Relaxed crystal structures

Hf(CN2)2 (C2/m), relaxed in r2SCAN+D4:
{"group": "C2/m", "cell": {"a": 10.134, "b": 3.386, "c": 5.18, "beta": 87.37}, "sites": [["Hf", "2a", 0, 0, 0], ["N", "4i", 0.0857, 0.5, 0.2044], ["C", "4i", 0.2078, 0.5, 0.2319], ["N", "4i", 0.3249, 0.5, 0.2469]]}

LiSc(CN2)2 (C2/m), relaxed in r2SCAN+D4:
{"group": "C2/m", "cell": {"a": 9.867, "b": 3.326, "c": 5.629, "beta": 104.68}, "sites": [["Sc", "2a", 0, 0, 0], ["Li", "2d", 0, 0.5, 0.5], ["N", "4i", 0.1219, 0.5, 0.2097], ["C", "4i", 0.2507, 0.5, 0.2406], ["N", "4i", 0.3762, 0.5, 0.2693]]}

CuSc(CN2)2 (R-3m), relaxed in r2SCAN+D4:
{"group": "R-3m", "cell": {"a": 3.327, "c": 32.081}, "sites": [["Cu", "3a", 0, 0, 0], ["Sc", "3b", 0, 0, 0.5], ["N", "6c", 0, 0, 0.0556], ["C", "6c", 0, 0, 0.092], ["N", "6c", 0, 0, 0.1321]]}

LiSc(CN2)2 (R-3m), relaxed in r2SCAN+D4:
{"group": "R-3m", "cell": {"a": 3.311, "c": 28.82}, "sites": [["Li", "3a", 0, 0, 0], ["Sc", "3b", 0, 0, 0.5], ["N", "6c", 0, 0, 0.2053], ["C", "6c", 0, 0, 0.25], ["N", "6c", 0, 0, 0.2908]]}

Th(CN2)2 (I4/mmm), relaxed in r2SCAN+D4:
{"group": "I4/mmm", "cell": {"a": 4.249, "c": 10.351}, "sites": [["Th", "2a", 0, 0, 0], ["C", "4d", 0, 0.5, 0.25], ["N", "8g", 0, 0.5, 0.1319]]}

Hf(CN2)2 (P2/m), relaxed in r2SCAN+D4:
{"group": "P2/m", "cell": {"a": 5.071, "b": 3.446, "c": 6.752, "beta": 114.89}, "sites": [["Hf", "1a", 0, 0, 0], ["C", "1e", 0.5, 0.5, 0], ["C", "1g", 0.5, 0, 0.5], ["N", "2n", 0.2363, 0.5, 0.9361], ["N", "2m", 0.3123, 0, 0.3145]]}

Y2(CN2)3 (C2/m), relaxed in r2SCAN+D4:
{"group": "C2/m", "cell": {"a": 14.243, "b": 3.762, "c": 5.214, "beta": 95.79}, "sites": [["Y", "4i", 0.1342, 0, 0.0705], ["C", "2c", 0, 0, 0.5], ["C", "4i", 0.1716, 0.5, 0.5947], ["N", "4i", -0.0121, 0, 0.2646], ["N", "4i", 0.1566, 0.5, 0.3628], ["N", "4i", 0.1901, 0.5, 0.8322]]}

LiGa(CN2)2 (C2/m), relaxed in r2SCAN+D4:
{"group": "C2/m", "cell": {"a": 9.508, "b": 3.147, "c": 5.53, "beta": 102.57}, "sites": [["Ga", "2a", 0, 0, 0], ["Li", "2d", 0, 0.5, 0.5], ["N", "4i", 0.1126, 0.5, 0.1943], ["C", "4i", 0.2465, 0.5, 0.2296], ["N", "4i", 0.3757, 0.5, 0.2665]]}

LiSc(CN2)2 (P2/m), relaxed in r2SCAN+D4:
{"group": "P2/m", "cell": {"a": 5.6, "b": 3.363, "c": 4.98, "beta": 107.38}, "sites": [["Sc", "1a", 0, 0, 0], ["Li", "1e", 0.5, 0.5, 0], ["C", "1f", 0, 0.5, 0.5], ["C", "1g", 0.5, 0, 0.5], ["N", "2n", 0.905, 0.5, 0.245], ["N", "2m", 0.3799, 0, 0.2508]]}
